Relaxed structures: amorphous SiO2/HfO2 with an oxide layer of 75% Lu and 25% Nd

Each slab has the added oxide between SiO2 below and HfO2 above. Learned potentials melted, quenched and relaxed it. DFT then relaxed only its middle, for up to 12 steps.

A slab (Hf24Lu6Nd2O108Si24), relaxed in r2SCAN:
164
Lattice="10.5 0 0 0 10.5 0 0 0 29" pbc="T T F"
O 4.816 9.271 5.136
O 5.303 1.534 5.263
O 7.318 10.379 5.347
O 2.946 6.941 5.359
O 1.127 8.597 5.45
O 5.71 4.229 5.563
Si 5.718 0.02 5.71
O 1.994 0.681 5.78
O 5.503 6.865 5.844
O 0.053 6.23 5.927
Si 4.252 7.87 5.852
Si 1.434 7.113 6.045
Si 5.011 2.874 6.145
O 3.381 3.003 6.11
O 7.854 5.862 6.062
O 9.991 10.393 6.053
O 0.699 2.908 6.22
O 8.59 2.023 6.337
Si 1.025 9.971 6.279
Si 8.499 0.38 6.359
Si 6.28 5.552 6.351
Si 2.096 2.129 6.536
Si 9.253 5.872 6.894
Si 9.8 2.844 7.067
O 5.594 0.103 7.333
O 3.852 8.416 7.319
O 9.397 4.352 7.433
O 5.571 2.79 7.689
O 1.685 7.072 7.665
O 1.512 9.627 7.809
O 8.112 10.235 7.803
O 6.005 5.307 7.952
O 2.183 1.842 8.14
O 9.069 6.907 8.158
Si 2.499 8.381 8.201
O 10.091 1.973 8.403
Si 6.66 10.375 8.515
Si 5.738 3.947 8.828
Si 1.003 2.028 9.274
O 6.449 8.975 9.303
O 6.586 1.024 9.622
O 7.07 3.595 9.727
Si 9.368 6.809 9.737
O 1.158 3.565 9.843
O 2.647 8.275 9.784
O 4.518 4.01 9.897
O 10.439 7.973 10.168
O 0.89 0.944 10.423
O 9.833 5.397 10.386
O 7.94 7.073 10.451
Si 7.048 2.204 10.653
O 1.779 6.052 10.709
Si 6.925 8.397 10.723
Si 0.778 4.748 10.846
Si 1.448 7.692 10.761
O 8.44 1.806 11.3
Lu 9.712 0.2 11.416
Si 4.706 3.703 11.531
O 5.779 7.694 11.54
O 7.921 9.353 11.594
O 5.778 2.484 11.655
O 3.281 3.379 12.225
O 5.257 5.081 12.169
Lu 7.257 5.794 12.227
O 1.751 8.216 12.193
O 0.833 4.266 12.402
Nd 3.764 7.04 12.407
O 8.168 4.328 13.127
Si 2.231 4.02 13.328
O 9.679 10.134 13.448
O 5.941 9.782 13.581
O 7.542 7.259 13.818
Hf 7.762 9.186 13.773
O 2.821 5.431 13.86
O 4.061 7.98 14.399
O 3.662 0.211 14.507
O 1.782 3.025 14.495
Lu 9.597 3.751 14.457
Si 4.705 9.515 14.627
Si 9.896 0.175 15.044
O 9.591 1.722 15.01
O 10.386 5.662 14.955
O 8.607 9.74 15.611
O 0.885 10.372 15.637
Lu 2.463 1.331 15.689
Lu 3.25 6.432 15.848
Nd 7.089 6.142 15.905
O 5.396 9.335 16.044
O 8.359 4.296 16.124
O 5.004 5.159 16.152
Si 10.457 6.472 16.308
O 1.288 7.383 16.304
O 9.194 7.355 16.863
O 2.999 2.681 17.464
O 3.241 0.031 17.569
O 0.06 5.396 17.633
O 3.484 7.835 17.578
Lu 1.527 9.16 17.62
O 6.614 2.748 17.743
O 6.657 7.834 17.676
O 10.259 2.737 17.825
O 2.987 5.24 17.789
Hf 4.966 4.037 17.948
Hf 8.351 9.184 17.936
O 10.101 10.188 17.887
O 6.755 10.426 17.912
Hf 4.998 9.183 17.995
Hf 8.381 3.758 18.052
O 6.779 5.2 18.053
Hf 1.445 3.823 18.252
O 1.335 7.633 19.198
Hf 3.165 1.235 19.274
Hf 10.188 1.153 19.311
Hf 6.613 1.338 19.308
Hf 3.175 6.623 19.298
O 4.803 2.466 19.394
Hf 10.175 6.509 19.398
Hf 6.674 6.662 19.389
O 8.528 7.702 19.434
O 8.419 2.3 19.505
O 1.492 2.408 19.642
O 4.954 7.735 19.597
O 8.646 5.067 19.722
O 4.856 5.187 19.673
O 1.499 10.391 19.701
O 4.878 10.425 19.72
O 1.413 5.133 19.832
O 8.453 10.328 19.781
O 3.202 1.023 21.417
O 6.697 1.02 21.418
O 10.202 1.019 21.423
O 3.204 6.273 21.424
O 6.699 6.269 21.427
O 10.199 6.269 21.427
O 3.196 3.746 21.619
O 6.698 3.745 21.618
O 10.202 3.742 21.618
O 3.198 8.998 21.622
O 6.7 8.992 21.617
O 10.199 8.993 21.614
Hf 1.449 4.858 21.911
Hf 4.948 4.859 21.912
Hf 8.451 4.859 21.909
Hf 1.448 10.109 21.904
Hf 4.95 10.107 21.905
Hf 8.449 10.108 21.904
Hf 3.199 2.27 23.004
Hf 6.697 2.272 23.002
Hf 10.2 2.273 23.005
Hf 3.199 7.523 23.008
Hf 6.7 7.521 23.009
Hf 10.2 7.525 23.006
O 1.457 0.977 23.377
O 4.951 0.977 23.376
O 8.442 0.98 23.374
O 1.447 3.417 23.437
O 4.945 3.417 23.433
O 8.451 3.419 23.429
O 1.455 6.23 23.381
O 4.949 6.226 23.386
O 8.451 6.229 23.382
O 1.445 8.67 23.431
O 4.95 8.667 23.43
O 8.45 8.671 23.43

A slab (Hf24Lu6Nd2O108Si24), relaxed in r2SCAN:
164
Lattice="10.5 0 0 0 10.5 0 0 0 29" pbc="T T F"
O 3.835 1.949 5.18
O 5.42 7.312 5.178
O 7.179 9.641 5.34
O 4.566 9.791 5.262
O 4.214 4.76 5.427
O 2.009 0.063 5.613
O 2.869 7.014 5.718
O 0.617 8.298 5.67
Si 5.799 8.831 5.745
O 9.753 10.49 5.672
Si 3.579 0.453 5.823
O 0.619 5.64 5.806
Si 4.319 6.324 5.922
O 7.817 1.751 6.029
Si 3.627 3.347 6.026
Si 8.202 0.136 6.152
O 2.006 3.444 6.203
Si 0.658 9.84 6.168
O 9.778 3.491 6.314
Si 1.352 7.005 6.266
Si 0.667 4.243 6.636
Si 8.435 2.931 7.014
O 5.976 8.555 7.338
O 3.978 0.544 7.401
O 4.425 3.103 7.421
O 7.401 4.099 7.537
O 4.625 6.351 7.525
O 8.092 10.269 7.747
O 0.725 9.852 7.777
O 1.272 7.04 7.9
O 0.771 4.534 8.234
Si 4.677 1.736 8.26
O 8.822 2.155 8.381
Si 5.634 7.336 8.351
O 6.238 1.427 8.584
Si 7.788 0.97 8.795
O 6.863 6.361 8.8
Si 7.112 4.764 9.016
Si 1.136 5.915 9.037
Si 0.864 9.998 9.364
O 4.705 7.752 9.616
O 4.095 1.88 9.75
O 2.163 0.301 9.797
O 5.775 4.271 9.847
O 2.519 6.004 9.904
O 10.123 0.298 10.012
O 8.326 4.399 10.031
O 10.368 6.25 9.991
O 0.88 8.569 10.094
O 7.681 0.37 10.3
Si 3.663 6.96 10.601
O 8.873 8.514 10.707
Si 3.18 1.056 10.767
Si 10.262 7.642 10.815
Si 8.959 10.137 10.95
Si 5.513 4.692 11.406
O 4.533 5.952 11.524
O 2.973 8.043 11.557
Si 8.26 4.092 11.652
O 3.953 10.479 11.715
O 2.535 2.155 11.774
O 7.789 2.584 12.069
O 6.949 5.024 12.108
O 4.803 3.471 12.247
O 9.681 4.246 12.404
O 10.481 7.367 12.368
O 9.255 10.428 12.496
Si 3.265 9.266 12.593
Si 3.362 2.961 12.937
Lu 9.707 2.017 13.217
O 1.987 9.724 13.448
Lu 6.291 1.981 13.633
O 2.338 4.031 13.557
Lu 0.739 5.693 13.572
O 4.36 8.668 13.655
Lu 9.312 8.51 13.923
O 3.95 2.071 14.142
O 2.409 6.833 14.426
O 0.839 1.545 14.479
O 8.286 1.597 14.617
O 7.382 8.69 14.629
O 9.796 6.649 14.893
Si 3.545 7.819 14.892
O 6.425 3.378 15.078
O 0.172 4.226 15.061
O 5.862 0.626 15.399
Hf 1.565 10.301 15.433
Hf 1.76 3.06 15.471
O 10.168 9.572 15.472
O 4.914 7.239 15.59
Hf 5.926 9.145 15.698
O 3.227 9.097 15.869
Nd 5.761 5.201 16.206
O 2.456 1.333 16.378
O 3.512 3.986 16.373
Lu 4.467 1.853 16.492
Hf 7.809 2.133 16.471
Hf 9.745 5.396 16.49
O 7.838 6.158 16.903
O 8.858 3.62 16.977
O 1.076 3.388 17.411
O 0.879 6.089 17.399
O 6.159 2.815 17.541
O 6.726 9.446 17.502
Lu 9.484 9.576 17.5
O 1.101 9.888 17.561
O 8.895 1.067 17.804
Hf 2.518 4.622 18.153
O 5.654 6.243 18.273
O 4.279 0.605 18.366
O 9.329 7.821 18.75
O 2.898 6.459 18.805
Hf 7.727 6.462 18.879
O 9.379 5.29 19.012
Nd 10.182 2.895 19.138
O 3.966 3.729 19.13
Hf 2.353 10.129 19.057
Hf 5.779 10.009 19.234
Hf 0.517 6.671 19.308
O 4.087 8.861 19.408
Hf 5.748 3.108 19.473
Hf 4.548 6.981 19.666
O 1.511 1.214 19.836
O 1.306 4.717 19.85
O 6.595 1.266 19.89
O 6.857 4.701 19.9
O 6.605 8.109 19.884
O 1.462 8.411 19.896
O 0.167 3.016 21.532
O 5.413 3.031 21.531
O 0.171 6.519 21.533
O 5.416 6.521 21.531
O 0.164 10.024 21.526
O 5.415 10.019 21.524
O 2.691 3.026 21.73
O 7.941 3.025 21.726
O 2.694 6.523 21.727
O 7.946 6.519 21.72
O 2.691 10.024 21.719
O 7.938 10.021 21.73
Hf 1.576 1.273 22.013
Hf 6.829 1.273 22.012
Hf 1.578 4.774 22.018
Hf 6.825 4.774 22.016
Hf 1.579 8.274 22.01
Hf 6.828 8.268 22.012
Hf 4.162 3.025 23.117
Hf 9.412 3.021 23.114
Hf 4.164 6.524 23.116
Hf 9.412 6.519 23.113
Hf 4.162 10.023 23.107
Hf 9.415 10.02 23.112
O 0.205 1.268 23.486
O 3.015 1.272 23.538
O 5.455 1.275 23.479
O 8.266 1.274 23.54
O 0.205 4.769 23.488
O 3.015 4.777 23.547
O 5.456 4.776 23.491
O 8.264 4.774 23.542
O 0.206 8.275 23.48
O 3.015 8.277 23.537
O 5.456 8.274 23.483
O 8.265 8.266 23.54

A slab (Hf24Lu6Nd2O108Si24), relaxed in r2SCAN:
164
Lattice="10.5 0 0 0 10.5 0 0 0 29" pbc="T T F"
O 3.696 0.195 5.16
O 1.957 2.213 5.198
O 0.95 10.071 5.247
O 6.264 9.827 5.36
O 7.103 7.134 5.534
O 8.821 9.131 5.543
Si 2.177 0.62 5.62
O 6.562 4.452 5.628
O 9.173 5.46 5.624
O 1.336 4.87 5.714
O 0.394 7.495 5.875
Si 5.102 0.3 6.017
O 3.919 3.954 5.973
Si 7.304 8.705 5.988
Si 10.387 9.056 6.031
O 5.554 1.892 6.136
Si 2.313 3.588 6.064
Si 7.601 5.665 6.071
Si 0.138 5.901 6.225
Si 5.445 3.518 6.431
O 2.238 0.575 7.229
O 4.855 10.169 7.501
O 2.057 3.175 7.612
O 6.982 8.707 7.602
O 10.259 9.547 7.574
O 7.612 5.646 7.693
O 0.058 5.784 7.839
O 5.776 3.847 8.021
Si 1.889 1.726 8.296
O 4.657 7.613 8.406
Si 5.565 8.991 8.366
O 0.335 1.472 8.693
Si 6.919 4.729 8.825
O 2.127 7.115 8.805
Si 10.296 10.442 8.902
Si 0.77 6.29 9.193
O 2.833 1.534 9.545
Si 3.53 7.335 9.56
O 0.997 9.679 9.782
O 6.171 5.757 9.896
O 10.242 7.279 9.93
O 5.788 9.545 9.869
O 9.149 9.861 9.923
O 7.815 4.119 10.092
O 1.274 5.049 10.163
O 3.701 5.998 10.525
Si 10.341 8.799 10.554
O 3.566 8.562 10.659
Si 3.131 1.772 11.091
Si 2.595 4.899 11.117
Si 4.739 9.64 11.117
O 3.269 3.405 11.201
Si 7 5.136 11.175
O 4.39 0.744 11.353
O 7.745 6.424 11.885
O 1.984 1.304 12.12
O 0.003 8.654 12.093
O 6.065 4.464 12.302
O 5.322 9.093 12.508
O 2.379 5.458 12.611
Nd 4.547 6.615 13.034
O 7.944 8.944 13.129
Si 7.78 7.34 13.239
O 7.663 2.039 13.63
O 10.011 3.624 13.576
Lu 6.553 0.05 13.717
Si 1.923 0.799 13.652
O 2.821 9.938 13.846
Nd 0.535 5.566 14.11
Lu 9.963 9.045 14.056
O 0.442 0.467 14.194
Hf 5.947 3.432 14.193
O 6.58 6.932 14.25
O 9.045 6.913 14.204
O 5.122 1.574 14.388
Si 8.768 3.037 14.379
O 1.19 7.877 14.468
O 2.396 2.07 14.573
O 7.715 4.358 14.627
O 4.675 4.889 14.605
Si 2.486 8.712 14.937
O 3.672 7.577 14.966
O 2.065 4.582 15.682
O 9.131 2.395 15.829
O 6.493 10.182 15.801
Si 2.477 3 15.878
Hf 7.823 6.11 15.878
O 9.353 9.58 16.049
O 9.584 5.205 16.2
O 6.439 2.889 16.274
O 2.197 9.543 16.294
Lu 0.212 0.72 16.402
Lu 3.925 5.885 16.402
Hf 5.277 1.241 16.456
O 3.869 2.837 16.654
O 1.375 2.55 16.997
O 5.998 6.084 16.996
O 0.947 6.676 17.337
O 8.191 7.508 17.314
Hf 0.63 4.74 17.473
Hf 7.895 9.68 17.452
Hf 7.941 2.707 17.689
O 9.068 0.968 17.78
O 3.985 0.432 17.866
O 3.419 7.424 17.863
O 6.609 0.996 18.081
O 9.742 3.486 18.325
Hf 2.688 9.281 18.338
O 1.075 0.037 18.439
O 2.696 4.581 18.455
O 7.475 4.559 18.651
O 6.401 8.843 18.716
Lu 10.035 7.503 18.78
Lu 2.812 2.317 18.902
Hf 6.49 6.781 18.876
O 9.121 9.446 19.172
O 0.211 5.436 19.38
Hf 2.785 6.312 19.459
Hf 5.44 0.1 19.625
Hf 9.976 0.782 19.576
O 1.465 7.84 19.801
O 4.727 6.651 19.92
O 8.242 6.69 19.944
O 3.969 9.41 19.852
O 4.585 1.906 20.016
O 8.378 2.251 20
Hf 9.044 4.497 19.956
O 1.019 2.073 20.06
O 2.826 0.633 21.657
O 6.331 0.633 21.658
O 9.829 0.633 21.659
O 2.834 5.884 21.658
O 6.335 5.883 21.654
O 9.831 5.882 21.656
O 6.332 8.411 21.849
O 2.835 3.161 21.858
O 6.336 3.162 21.855
O 9.834 3.161 21.856
O 2.834 8.412 21.852
O 9.834 8.411 21.852
Hf 1.083 2.049 22.143
Hf 8.084 2.049 22.144
Hf 4.586 2.051 22.142
Hf 1.084 7.3 22.139
Hf 4.583 7.3 22.137
Hf 8.083 7.299 22.137
Hf 2.835 4.635 23.244
Hf 6.336 4.638 23.242
Hf 9.834 4.635 23.244
Hf 2.832 9.887 23.242
Hf 6.332 9.884 23.241
Hf 9.832 9.886 23.242
O 1.081 0.681 23.616
O 4.58 0.682 23.614
O 8.082 0.682 23.619
O 1.084 5.93 23.612
O 4.586 5.931 23.611
O 8.083 5.934 23.615
O 1.083 3.489 23.672
O 4.587 3.491 23.668
O 8.085 3.492 23.668
O 1.082 8.74 23.664
O 4.583 8.739 23.665
O 8.081 8.741 23.661

A slab (Hf24Lu6Nd2O108Si24), relaxed in r2SCAN:
164
Lattice="10.5 0 0 0 10.5 0 0 0 29" pbc="T T F"
O 8.274 3.358 5.147
O 6.327 1.685 5.228
O 5.627 4.313 5.462
O 10.084 5.055 5.556
O 4.597 10.316 5.588
O 1.891 0.118 5.687
Si 6.782 3.162 5.719
O 0.167 2.249 5.861
Si 9.652 3.538 6.003
O 1.067 7.062 6.009
O 9.02 7.674 6.028
O 9.786 10.264 5.988
O 7.184 9.766 6.09
Si 5.993 0.391 6.156
O 3.271 8.268 6.228
O 3.303 5.57 6.303
Si 3.222 9.884 6.309
Si 0.534 0.724 6.391
Si 10.114 6.482 6.366
Si 8.67 9.215 6.519
Si 4.653 4.762 6.728
Si 2.508 6.942 6.72
O 6.888 3.154 7.347
O 4.352 3.371 7.564
O 9.363 3.619 7.586
O 5.704 0.952 7.68
O 5.41 5.811 7.694
O 3.261 10.345 7.86
O 0.81 0.624 8.02
O 9.987 6.098 7.958
O 8.748 9.251 8.14
Si 5.638 2.513 8.153
O 2.224 7.022 8.313
Si 9.175 4.836 8.625
O 6.569 7.898 8.638
Si 2.168 0.381 8.91
O 7.698 5.417 8.889
Si 6.348 6.304 8.894
Si 7.681 8.86 9.265
O 2.724 1.662 9.717
O 6.15 2.31 9.718
Si 1.935 7.857 9.703
O 6.949 10.208 9.707
O 1.815 9.51 9.752
O 9.67 4.384 10.109
O 5.582 6.338 10.333
O 0.537 7.378 10.363
O 8.455 8.054 10.418
Si 7.001 1.102 10.492
O 3.163 7.416 10.604
O 8.519 1.348 11.004
Si 4.593 7.229 11.304
Si 9.741 7.605 11.298
Si 2.656 1.768 11.361
O 5.063 8.799 11.619
O 1.085 1.459 11.654
Si 9.323 4.557 11.702
O 3.556 0.489 11.818
O 6.176 0.774 11.874
O 9.416 6.192 12.034
Hf 10.023 0.321 12.115
O 2.971 3.079 12.228
O 7.754 4.329 12.192
Si 4.925 10.28 12.235
O 9.911 8.834 12.345
O 10.173 3.654 12.712
O 4.411 6.455 12.672
O 6.928 7.678 13.367
Lu 7.699 2.471 13.524
O 9.016 0.784 13.617
Lu 1.233 2.508 13.844
Lu 3.977 4.431 13.794
Hf 7.452 5.802 13.77
O 1.026 0.286 13.92
O 4.984 10.201 13.887
O 5.447 2.471 13.954
O 2.315 5.8 14.307
Lu 5.07 7.621 14.53
O 5.681 5.543 14.653
Si 5.452 1.059 14.781
Nd 8.33 9.072 14.782
O 8.864 6.589 14.867
O 2.12 8.586 14.895
O 7.944 3.978 14.975
O 7.027 0.912 15.134
O 2.917 3.024 15.126
Si 1.177 9.918 15.297
Si 2.099 6.964 15.379
O 0.025 2.955 15.468
Lu 9.744 4.931 15.834
O 6.598 8.155 15.925
O 10.374 9.153 15.881
O 4.713 1.075 16.206
O 3.541 7.049 16.202
O 0.816 6.567 16.33
O 1.518 0.642 16.434
Hf 3.314 2.319 16.982
Nd 7.078 2.532 17.07
O 8.839 1.061 17.246
Hf 0.018 2.056 17.274
O 4.867 3.496 17.555
O 9.116 3.746 17.569
O 8.624 9.016 17.627
O 1.65 3.342 17.709
Hf 10.333 7.809 17.796
O 5.107 9.026 17.773
O 8.47 6.465 17.9
Hf 6.884 7.909 17.864
O 1.78 8.614 17.861
Hf 3.661 7.7 18.127
O 5.537 6.505 18.408
O 3.202 0.932 18.613
O 0.214 6.086 18.934
O 0.114 0.905 19.047
O 6.949 1.112 18.963
O 3.177 5.964 18.994
Hf 8.645 10.454 19.067
Lu 5.139 0.024 19.23
Hf 5.001 4.734 19.168
Hf 8.889 4.939 19.201
Hf 1.717 10.169 19.202
Hf 1.663 4.65 19.263
O 6.966 4.098 19.471
O 10.372 8.902 19.602
O 7.021 9.004 19.662
O 3.409 3.596 19.793
O 10.398 3.675 19.785
O 3.413 8.973 19.773
O 1.679 4.894 21.346
O 5.18 4.899 21.347
O 8.671 4.899 21.348
O 1.679 10.143 21.341
O 5.18 10.147 21.343
O 8.67 10.148 21.342
O 1.682 2.368 21.537
O 5.184 2.37 21.542
O 8.682 2.372 21.54
O 1.681 7.617 21.539
O 5.182 7.62 21.543
O 8.68 7.62 21.541
Hf 3.432 3.484 21.828
Hf 6.931 3.488 21.831
Hf 10.432 3.483 21.828
Hf 3.433 8.733 21.826
Hf 6.931 8.737 21.828
Hf 10.432 8.732 21.824
Hf 1.682 0.896 22.924
Hf 5.183 0.897 22.928
Hf 8.681 0.898 22.927
Hf 1.682 6.147 22.929
Hf 5.183 6.148 22.932
Hf 8.68 6.149 22.932
O 3.432 4.853 23.302
O 6.929 4.855 23.31
O 10.43 4.853 23.299
O 3.431 10.102 23.297
O 6.93 10.104 23.304
O 10.429 10.102 23.294
O 3.431 2.043 23.354
O 6.933 2.045 23.355
O 10.433 2.043 23.353
O 3.431 7.295 23.356
O 6.933 7.296 23.357
O 10.432 7.295 23.354

A slab (Hf24Lu6Nd2O108Si24), relaxed in r2SCAN:
164
Lattice="10.5 0 0 0 10.5 0 0 0 30" pbc="T T F"
O 10.432 10.447 5.458
O 2.629 0.649 5.559
O 0.204 5.222 5.556
O 7.85 9.579 5.582
O 0.784 2.546 5.737
O 2.8 4.302 5.676
O 8.093 5.905 5.747
O 5.471 4.987 5.788
O 6.049 7.687 5.941
O 9.876 7.841 5.91
Si 1.084 0.961 6.04
O 5.212 10.276 5.955
Si 1.238 4.073 6.138
Si 9.383 9.387 6.151
O 4.524 2.376 6.272
Si 6.55 6.152 6.254
Si 9.622 6.257 6.257
Si 6.425 9.243 6.339
Si 4.026 0.804 6.428
Si 4.257 4.004 6.371
O 1.032 0.646 7.628
O 1.184 4.244 7.749
O 6.723 6.075 7.849
O 9.28 9.691 7.757
O 4.113 4.438 7.929
O 9.85 6.064 7.876
O 6.734 9.429 7.941
O 3.598 0.367 7.961
Si 2.177 0.593 8.75
Si 8.024 10.09 8.705
O 7.815 1.216 8.795
Si 0.467 5.274 8.769
O 5.628 2.714 9.075
Si 4.775 4.077 9.36
Si 6.686 6.381 9.429
O 1.514 6.276 9.54
O 1.926 9.747 9.606
O 2.215 1.855 9.712
Si 6.988 2.191 9.765
O 8.219 6.656 9.869
O 10.3 4.485 9.998
O 5.768 5.168 10.003
O 7.89 3.478 10.061
O 6.017 7.701 10.054
O 10.228 8.396 10.099
O 8.048 9.432 10.184
O 3.612 3.844 10.482
O 3.66 7.259 10.539
Si 8.734 7.996 10.673
Si 0.931 9.211 10.726
O 4.826 9.8 10.826
O 9.852 2.089 10.924
Si 9.267 3.654 10.895
Si 2.219 6.711 10.939
Si 2.941 2.48 11.021
Si 4.887 8.177 11.091
O 6.612 1.426 11.175
Si 5.313 0.545 11.738
O 4.064 1.573 11.7
O 1.625 8.103 11.709
O 0.723 10.427 11.815
Si 0.375 1.534 12.033
O 1.725 2.47 12.111
O 2.037 5.612 12.078
O 8.752 7.629 12.198
O 8.951 4.151 12.379
O 5.018 8.007 12.681
O 5.727 0.172 13.229
O 10.212 1.574 13.464
Nd 7.827 2.18 13.643
Si 2.235 5.439 13.709
Nd 9.398 6.204 13.848
Lu 1.448 9.062 13.938
O 3.648 4.795 14.042
O 0.928 4.623 14.22
O 2.119 6.937 14.393
Hf 5.293 8.973 14.439
O 10.168 8.312 14.507
Lu 0.777 2.578 15.011
O 6.41 3.303 14.979
O 7.027 8.294 14.991
O 8.071 0.429 15.145
O 3.287 9.214 15.064
O 9.268 3.153 15.356
O 7.845 5.642 15.41
O 1.044 0.223 15.561
O 2.946 2.436 15.726
Lu 4.456 3.96 15.722
O 4.842 7.284 15.856
O 5.469 0.088 15.954
Lu 9.64 9.475 16.174
Si 6.988 0.527 16.349
Lu 3.124 0.47 16.371
Hf 2.873 7.163 16.378
Hf 7.865 3.913 16.5
Hf 6.782 6.993 16.467
O 0.998 7.792 16.949
O 2.984 5.273 17.01
O 7.206 2.017 17.064
O 8.556 7.744 17.09
O 6.126 4.914 17.409
O 7.735 10.176 17.537
O 9.122 4.579 17.998
O 3.126 8.176 18.214
O 2.578 0.909 18.4
O 6.293 7.942 18.38
O 10.073 9.516 18.492
O 5.609 1.001 18.672
O 9.574 1.67 18.699
Hf 0.998 8.032 18.919
Hf 8.277 8.493 18.896
Hf 7.604 1.34 19.007
Lu 2.682 4.665 19.091
Hf 0.727 0.994 19.404
O 4.295 3.244 19.506
Hf 5.821 4.55 19.479
O 4.364 5.984 19.501
O 9.614 7.04 19.497
Hf 4.676 7.988 19.513
O 7.408 3.242 19.706
Hf 4.123 1.132 19.784
Hf 9.079 5.069 19.834
O 1.598 6.305 19.867
O 1.571 2.811 19.961
O 7.314 6.006 20.087
O 1.504 9.716 20.06
O 7.619 10.085 20.136
O 4.434 9.772 20.386
O 0.029 4.715 21.441
O 5.569 7.843 21.435
O 0.225 1.045 21.569
O 5.483 4.716 21.595
O 5.53 1.145 21.742
O 2.796 4.648 21.744
O 0.278 8.047 21.73
O 2.718 8.11 21.685
O 2.735 0.992 21.831
Hf 1.895 2.856 21.972
O 7.99 4.349 22.034
Hf 1.689 6.311 21.991
Hf 6.722 9.805 21.978
Hf 1.607 9.807 22.055
Hf 6.931 6.175 22.162
O 7.966 8.201 22.205
O 8.041 0.717 22.63
Hf 6.843 2.654 23.12
Hf 4.205 8.083 23.099
Hf 9.569 4.535 23.218
Hf 4.325 4.784 23.253
Hf 9.628 7.876 23.256
Hf 4.257 0.897 23.352
Hf 9.802 1.197 23.351
O 3.482 2.861 23.422
O 0.566 2.86 23.498
O 5.554 6.613 23.536
O 5.501 9.62 23.548
O 0.375 6.287 23.56
O 3.062 6.401 23.589
O 8.435 6.227 23.679
O 2.951 9.744 23.661
O 10.474 9.771 23.704
O 6.014 4.14 24.04
O 8.653 2.807 24.06
O 5.783 1.587 24.36

A slab (Hf24Lu6Nd2O108Si24), relaxed in r2SCAN:
164
Lattice="10.5 0 0 0 10.5 0 0 0 29" pbc="T T F"
O 8.019 7.15 5.113
O 6.321 9.27 5.219
O 5.318 6.712 5.365
O 4.869 4.063 5.506
O 8.17 0.663 5.569
O 5.598 1.404 5.74
Si 6.573 7.713 5.691
O 0.346 6.641 5.76
O 3.066 2.214 5.918
Si 6.651 0.181 6.005
O 2.818 5.676 6.012
Si 4.449 5.534 6.106
O 0.367 1.914 6.157
Si 4.62 2.615 6.238
Si 9.285 6.987 6.152
O 8.524 3.012 6.338
Si 9.27 1.555 6.434
O 1.88 10.378 6.484
Si 1.857 1.486 6.715
Si 1.638 6.504 6.762
O 9.398 8.479 6.804
O 8.886 5.684 7.034
O 2.342 7.92 7.082
O 6.735 7.722 7.311
Si 8.494 4.187 7.45
O 6.513 10.289 7.603
O 4.791 5.529 7.701
Si 1.972 9.331 7.717
O 9.37 0.597 7.757
O 4.869 2.918 7.84
Si 9.541 9.507 8.06
O 7.057 4.287 8.151
O 1.124 5.967 8.229
O 2.27 1.735 8.303
Si 6.81 8.898 8.421
O 9.59 3.572 8.478
Si 5.484 4.293 8.495
O 0.569 9.319 8.553
O 3.149 9.835 8.709
O 8.335 9.069 9.034
O 2.477 4.391 9.649
Si 2.174 2.735 9.65
Si 1.511 5.74 9.738
O 5.982 8.404 9.685
Si 9.907 3.782 10.06
O 5.701 4.481 10.123
O 2.06 7.247 10.172
Si 2.659 8.843 10.174
O 5.148 0.194 10.338
O 0.634 2.679 10.275
O 3.424 2.228 10.547
O 0.13 5.219 10.457
O 8.435 3.682 10.79
Si 5.398 9.22 10.948
O 1.695 9.893 10.939
O 3.928 8.501 11.129
Si 4.75 1.525 11.158
O 6.187 2.287 11.217
Si 6.81 3.782 11.174
O 6.036 9.113 12.391
Si 1.41 10.275 12.498
O 4.358 1.059 12.645
O 6.802 4.42 12.665
O 1.452 1.359 12.865
O 10.459 9.883 13.127
O 4.394 3.79 13.306
O 2.356 9.212 13.359
Nd 4.056 7.255 13.577
O 9.914 7.29 13.765
Lu 3.114 2.251 13.978
Si 5.758 4.298 13.97
Lu 5.56 10.457 14.037
Lu 10.078 1.163 14.476
O 5.555 5.791 14.608
Hf 0.845 8.424 14.566
O 2.142 6.669 14.725
O 4.9 8.734 14.968
Si 9.408 6.542 15.085
O 9.971 5.017 15.173
O 7.202 0.29 15.316
O 6.411 3.501 15.28
O 4.272 1.162 15.439
O 1.531 1.343 15.541
O 7.934 7.024 15.516
O 2.84 3.823 15.597
O 10.333 9.99 15.703
O 8.924 2.28 15.958
Hf 1.315 5.123 16.031
O 10.443 7.258 16.221
O 2 9.131 16.206
Si 1.243 0.063 16.567
Lu 6.668 5.548 16.566
Lu 7.462 8.982 16.618
Hf 6.762 1.797 16.696
Lu 4.067 9.324 16.803
Hf 3.067 2.419 17.067
O 0.857 3.391 17.088
O 5.96 7.635 17.298
O 5.787 10.429 17.596
O 2.655 0.442 17.666
O 5.014 2.479 17.653
O 0.358 0.695 17.844
Hf 9.699 2.418 17.792
O 1.383 5.922 17.902
O 8.148 0.913 18.005
O 5.136 5.402 18.044
O 8.63 6.046 17.964
O 7.664 3.529 18.23
Hf 10.282 7.324 18.3
O 8.839 8.784 18.281
O 2.813 3.349 18.922
O 4.003 8.662 18.917
Hf 5.304 7.113 19.138
O 1.032 8.67 19.086
O 10.176 3.645 19.435
Hf 8.528 4.88 19.534
Hf 1.45 10.463 19.539
Nd 5.043 3.792 19.574
Hf 1.588 4.794 19.573
Hf 8.267 10.187 19.617
Hf 5.089 10.253 19.601
O 6.542 8.802 19.791
O 6.703 5.838 20.128
O 3.29 5.863 20.102
O 10.249 6.16 20.055
O 10.095 0.618 20.155
O 3.306 0.7 20.159
O 6.669 0.944 20.156
O 1.47 4.79 21.763
O 4.965 4.791 21.766
O 8.475 4.794 21.765
O 1.465 10.041 21.758
O 4.975 10.042 21.759
O 8.47 10.043 21.758
O 1.474 2.069 21.946
O 4.968 2.07 21.951
O 8.471 2.069 21.951
O 1.471 7.315 21.956
O 4.97 7.317 21.953
O 8.468 7.318 21.954
Hf 10.222 0.95 22.238
Hf 3.22 0.952 22.237
Hf 6.72 0.952 22.239
Hf 3.22 6.198 22.248
Hf 6.719 6.202 22.245
Hf 10.219 6.199 22.248
Hf 1.473 3.534 23.344
Hf 4.969 3.534 23.346
Hf 8.473 3.534 23.345
Hf 1.47 8.785 23.343
Hf 4.971 8.786 23.342
Hf 8.47 8.789 23.343
O 3.216 4.825 23.722
O 6.72 4.828 23.716
O 10.225 4.827 23.722
O 3.218 10.075 23.705
O 6.722 10.081 23.714
O 10.219 10.079 23.713
O 3.22 2.382 23.771
O 6.72 2.388 23.767
O 10.224 2.385 23.765
O 3.222 7.635 23.774
O 6.719 7.638 23.771
O 10.218 7.637 23.771
